Relaxed surfaces of Li2ZnGeO4 (Pc)

Miller indices refer to the conventional cell with roughly a = 5.1 Å, b = 5.5 Å, c = 8.2 Å, beta = 128.3°. A slab's termination, or an adsorbate's site, needn't be the most stable one. Unless it was free, the lattice is the bulk crystal's, which may come from another functional.

A (010) slab with H2O added as an adsorbate (Ge4H2Li8O17Zn4), relaxed in r2SCAN with the first 20 atoms held:
35
Lattice="5.0285 0 0 -0.0228 6.329 0 0 0 23.1048" pbc="T T F"
O 3.046 1.453 5.873
Li 4.927 4.725 5.929
O 3.09 4.829 5.882
Zn 4.895 1.556 6.133
Li 2.508 3.19 6.62
O 0.721 6.291 6.61
Ge 2.502 6.262 6.615
O 0.547 3.176 6.864
O 3.056 0.024 8.324
Ge 4.998 3.196 8.547
Li -0.017 6.323 8.525
O 3.243 3.184 8.556
Li 2.519 1.584 9.329
O 0.55 1.731 9.335
O 0.54 4.641 9.362
Zn 2.517 4.8 9.381
O 3.066 1.476 11.242
Zn 0.014 1.636 11.224
Li -0.007 4.748 11.276
O 3.053 4.896 11.27
O 0.742 0.024 12.057
Ge 2.502 0.025 12.068
Li 2.52 3.185 12.112
O 0.538 3.199 12.29
O 3.075 0.007 13.739
Li 0.023 0.057 13.926
Ge -0.005 3.099 13.979
O 3.248 3.16 13.992
Li 2.439 1.569 14.63
O 0.593 1.682 14.741
Zn 2.441 4.768 14.716
O 0.529 4.612 14.795
H 4.512 4.898 15.9
O 3.622 5.074 16.383
H 3.547 4.408 17.07

A (010) slab with H2O added as an adsorbate (Ge4H2Li8O17Zn4), relaxed in r2SCAN with the first 20 atoms held:
35
Lattice="5.0285 0 0 -0.0228 6.329 0 0 0 23.1048" pbc="T T F"
O 3.046 1.453 5.873
Li 4.927 4.725 5.929
O 3.09 4.829 5.882
Zn 4.895 1.556 6.133
Li 2.508 3.19 6.62
O 0.721 6.291 6.61
Ge 2.502 6.262 6.615
O 0.547 3.176 6.864
O 3.056 0.024 8.324
Ge 4.998 3.196 8.547
Li -0.017 6.323 8.525
O 3.243 3.184 8.556
Li 2.519 1.584 9.329
O 0.55 1.731 9.335
O 0.54 4.641 9.362
Zn 2.517 4.8 9.381
O 3.066 1.476 11.242
Zn 0.014 1.636 11.224
Li -0.007 4.748 11.276
O 3.053 4.896 11.27
O 0.741 0.022 12.055
Ge 2.499 0.033 12.061
Li 2.519 3.156 12.113
O 0.538 3.172 12.306
O 3.084 0.026 13.729
Li 0.019 0.01 13.945
Ge -0.002 3.115 14.004
O 3.249 3.141 14.021
Zn 2.408 4.757 14.523
O 0.546 4.621 14.747
O 0.554 1.674 14.792
Li 2.451 1.534 14.861
H 4.465 1.281 15.899
O 3.605 1.021 16.361
H 3.663 1.352 17.259
